Relaxed surfaces of HfZr2Ge2 (P4/mbm)

Miller indices refer to the conventional cell with roughly a = 7.2 Å, c = 3.7 Å. A slab's termination, or an adsorbate's site, needn't be the most stable one. Unless it was free, the lattice is the bulk crystal's, which may come from another functional.

A (001) slab (8 Ge, 4 Hf and 8 Zr atoms), relaxed in RPBE with the first 10 atoms held:
20
Lattice="7.2503 0 0 0 7.2503 0 0 0 20.6513" pbc="T T F"
Zr 2.399 1.226 6.318
Zr 6.025 2.399 6.318
Zr 1.226 4.851 6.318
Zr 4.851 6.025 6.318
Hf 0 0 8.134
Ge 4.574 0.949 8.134
Ge 0.949 2.676 8.134
Hf 3.625 3.625 8.134
Ge 6.302 4.574 8.134
Ge 2.676 6.302 8.134
Zr 2.378 1.247 10.04
Zr 6.003 2.378 10.04
Zr 1.247 4.872 10.04
Zr 4.872 6.003 10.04
Hf 0 0 11.755
Hf 3.625 3.625 11.755
Ge 4.534 0.909 11.952
Ge 0.909 2.716 11.952
Ge 6.341 4.534 11.952
Ge 2.716 6.341 11.952

A (001) slab (8 Ge, 4 Hf and 8 Zr atoms), relaxed in RPBE with the first 10 atoms held:
20
Lattice="7.2503 0 0 0 7.2503 0 0 0 20.6513" pbc="T T F"
Ge 4.539 0.914 6.216
Ge 0.914 2.711 6.216
Ge 6.336 4.539 6.216
Ge 2.711 6.336 6.216
Hf 0 0 6.41
Hf 3.625 3.625 6.41
Zr 2.394 1.231 8.134
Zr 6.019 2.394 8.134
Zr 1.231 4.856 8.134
Zr 4.856 6.019 8.134
Hf 0 0 9.987
Hf 3.625 3.625 9.987
Ge 4.576 0.951 10.062
Ge 0.951 2.674 10.062
Ge 6.299 4.576 10.062
Ge 2.674 6.299 10.062
Zr 2.4 1.225 11.854
Zr 6.025 2.4 11.854
Zr 1.225 4.85 11.854
Zr 4.85 6.025 11.854

A (001) slab with OH added as an adsorbate (8 Ge, 1 H, 4 Hf, 1 O and 8 Zr atoms), relaxed in RPBE with the first 10 atoms held:
22
Lattice="7.2503 0 0 0 7.2503 0 0 0 20.6513" pbc="T T F"
Ge 4.539 0.914 6.216
Ge 0.914 2.711 6.216
Ge 6.336 4.539 6.216
Ge 2.711 6.336 6.216
Hf 0 0 6.41
Hf 3.625 3.625 6.41
Zr 2.394 1.231 8.134
Zr 6.019 2.394 8.134
Zr 1.231 4.856 8.134
Zr 4.856 6.019 8.134
Ge 2.674 6.299 9.943
Hf 0.001 0.012 9.999
Hf 3.637 3.626 9.998
Ge 4.57 0.944 10.128
Ge 0.967 2.688 10.077
Ge 6.314 4.593 10.075
Zr 2.303 1.062 11.879
Zr 6.068 2.45 11.853
Zr 1.304 4.929 11.851
Zr 4.687 5.924 11.879
O 2.747 6.375 13.119
H 2.757 6.384 14.093

A (001) slab with OH added as an adsorbate (8 Ge, 1 H, 4 Hf, 1 O and 8 Zr atoms), relaxed in RPBE with the first 10 atoms held:
22
Lattice="7.2503 0 0 0 7.2503 0 0 0 20.6513" pbc="T T F"
Ge 4.539 0.914 6.216
Ge 0.914 2.711 6.216
Ge 6.336 4.539 6.216
Ge 2.711 6.336 6.216
Hf 0 0 6.41
Hf 3.625 3.625 6.41
Zr 2.394 1.231 8.134
Zr 6.019 2.394 8.134
Zr 1.231 4.856 8.134
Zr 4.856 6.019 8.134
Ge 4.591 0.963 10.015
Hf 3.626 3.624 10.021
Ge 2.662 6.284 10.014
Hf 0.001 7.249 10.021
Ge 0.961 2.664 10.088
Ge 6.285 4.591 10.075
Zr 2.505 1.117 11.841
Zr 4.75 6.125 11.843
Zr 6.01 2.414 11.891
Zr 1.212 4.866 11.891
O 7.145 3.732 13.302
H 0.047 3.58 14.248
